Relaxed crystal structures

Cu2FeCrO4 (R-3m), relaxed in r2SCAN+U:
{"group": "R-3m", "cell": {"a": 3.012, "c": 34.174}, "sites": [["Fe", "3a", 0, 0, 0], ["Cr", "3b", 0, 0, 0.5], ["Cu", "6c", 0, 0, 0.2493], ["O", "6c", 0, 0, 0.1956], ["O", "6c", 0, 0, 0.3027]]}

FeAsO4 (P-421m), relaxed in r2SCAN+U:
{"group": "P-42_1m", "cell": {"a": 4.453, "c": 5.912}, "sites": [["Fe", "2c", 0, 0.5, 0.1192], ["As", "2c", 0, 0.5, 0.6204], ["O", "4e", 0.3123, 0.8123, 0.1504], ["O", "4e", 0.3013, 0.8013, 0.6099]]}

FeTcO4 (C2/m), relaxed in r2SCAN+U:
{"group": "C2/m", "cell": {"a": 9.317, "b": 5.773, "c": 4.695, "beta": 92.82}, "sites": [["Tc", "4g", 0, 0.2749, 0], ["Fe", "4i", 0.2317, 0, 0.5123], ["O", "8j", 0.1449, 0.2611, 0.2958], ["O", "4i", 0.3887, 0, 0.2071], ["O", "4i", 0.0909, 0, 0.8173]]}

FeNbO4 (C2/m), relaxed in r2SCAN+U:
{"group": "C2/m", "cell": {"a": 9.351, "b": 6.144, "c": 4.664, "beta": 91.65}, "sites": [["Nb", "4i", -0.2359, 0.5, -0.026], ["Fe", "4h", 0, 0.2458, 0.5], ["O", "8j", 0.154, 0.2464, 0.1939], ["O", "4i", 0.4016, 0, 0.3003], ["O", "4i", 0.1001, 0, 0.7011]]}

FeCr(BO3)2 (R-3), relaxed in r2SCAN:
{"group": "R-3", "cell": {"a": 4.603, "c": 14.367}, "sites": [["Fe", "3a", 0, 0, 0], ["Cr", "3b", 0, 0, 0.5], ["B", "6c", 0, 0, 0.2481], ["O", "18f", 0.2965, -0.005, 0.2487]]}
